Relaxed structures: Pa-3 PdSb2(100) on R-3m AgInO2(01-12)

1 cell of PdSb2(100) on 2 of AgInO2(01-12), with [001] along [2-1-10]; the film is strained by +1.3% and +0.9% in the plane and −0.8% along its normal. The learned potential PET-MAD placed the film on the substrate, for up to three pairs of terminations. DFT then relaxed up to 6 Å on each side of the interface, with the rest of the substrate held and the rest of the film rigid, and the same atoms of each slab alone.

The interface (18 Ag, 18 In, 36 O, 8 Pd and 16 Sb atoms), relaxed in r2SCAN+rVV10:
96
Lattice="6.5509 0 0 0 6.5816 0 0 0 50.4" pbc="T T F"
O 3.275 2.051 7.499
O 6.55 2.051 7.499
In 1.637 3.17 8.138
In 4.913 3.17 8.138
Ag 0.001 0.081 8.191
Ag 3.276 0.081 8.191
O 0 4.594 8.6
O 3.275 4.594 8.6
O 1.638 2.88 10.27
O 4.913 2.88 10.27
In 0 4.196 10.772
In 3.276 4.196 10.772
Ag 1.64 0.893 10.857
Ag 4.916 0.893 10.857
O 1.638 5.473 11.388
O 4.913 5.473 11.388
O 0 3.678 12.901
O 3.276 3.678 12.901
Ag 0 1.691 13.497
Ag 3.276 1.691 13.497
In 1.638 4.982 13.497
In 4.913 4.982 13.497
O 0 6.286 14.093
O 3.276 6.286 14.093
O 1.638 4.493 15.618
O 4.913 4.493 15.618
Ag 1.638 2.506 16.214
Ag 4.913 2.506 16.214
In 0 5.797 16.214
In 3.276 5.797 16.214
O 1.638 0.519 16.81
O 4.913 0.519 16.81
O 0 5.309 18.335
O 3.276 5.309 18.335
In 1.638 0.031 18.931
In 4.913 0.031 18.931
Ag 0 3.321 18.931
Ag 3.276 3.321 18.931
O 0 1.334 19.527
O 3.276 1.334 19.527
O 1.638 6.123 21.052
O 4.913 6.123 21.052
In 0 0.846 21.648
In 3.276 0.846 21.648
Ag 1.638 4.136 21.648
Ag 4.913 4.136 21.648
O 1.638 2.15 22.244
O 4.913 2.15 22.244
O 0 0.357 23.769
O 3.276 0.357 23.769
In 1.638 1.661 24.365
In 4.913 1.661 24.365
Ag 0 4.952 24.365
Ag 3.276 4.952 24.365
O 0 2.964 24.961
O 3.276 2.964 24.961
O 1.653 1.164 26.479
O 4.927 1.164 26.469
Ag 4.937 5.756 27.049
In 0.013 2.464 27.078
In 3.297 2.473 27.074
Ag 1.65 5.755 27.07
O 1.654 3.765 27.664
O 4.937 3.778 27.663
O 0.002 1.947 29.182
O 3.331 1.94 29.172
Ag 0.057 6.444 29.65
Ag 3.284 6.452 29.602
In 1.672 3.279 29.782
In 4.946 3.31 29.792
O 0.051 4.458 30.446
O 3.3 4.495 30.358
Sb 4.803 0.215 32.106
Sb 1.569 1.494 32.22
Pd 0.549 5.738 32.841
Pd 3.879 2.531 32.908
Sb 3.019 4.98 33.392
Sb 6.301 3.31 33.467
Sb 5.966 0.053 35.138
Sb 2.687 1.613 35.181
Pd 3.567 5.751 35.916
Pd 0.291 2.501 35.95
Sb 4.398 3.325 36.675
Sb 1.126 4.938 36.664
Sb 4.428 0.025 38.348
Sb 1.158 1.637 38.342
Pd 3.623 2.446 39.11
Pd 0.348 5.801 39.109
Sb 5.996 3.405 39.928
Sb 2.718 4.839 39.932
Sb 3.412 1.598 41.649
Sb 0.14 0.059 41.651
Pd 0.985 2.518 41.999
Pd 4.261 5.723 42.001
Sb 5.244 3.433 42.923
Sb 1.969 4.808 42.928

The strained slab of Pa-3 PdSb2(100) alone (8 Pd and 16 Sb atoms), relaxed in r2SCAN+rVV10:
24
Lattice="6.5509 0 0 0 6.5816 0 0 0 24" pbc="T T F"
Sb 5.209 0.172 6.658
Sb 1.933 1.486 6.657
Pd 4.209 2.466 7.49
Pd 0.934 5.775 7.49
Sb 0.096 3.32 7.878
Sb 3.372 4.92 7.88
Sb 6.071 0.088 9.634
Sb 2.796 1.571 9.633
Pd 0.425 2.514 10.414
Pd 3.701 5.727 10.415
Sb 4.515 3.298 11.135
Sb 1.239 4.942 11.135
Sb 4.511 0.022 12.822
Sb 1.242 1.635 12.817
Pd 3.706 2.443 13.584
Pd 0.432 5.798 13.583
Sb 6.079 3.402 14.402
Sb 2.802 4.836 14.407
Sb 0.223 0.056 16.125
Sb 3.496 1.595 16.123
Pd 1.069 2.515 16.473
Pd 4.345 5.72 16.476
Sb 5.327 3.43 17.398
Sb 2.053 4.805 17.402
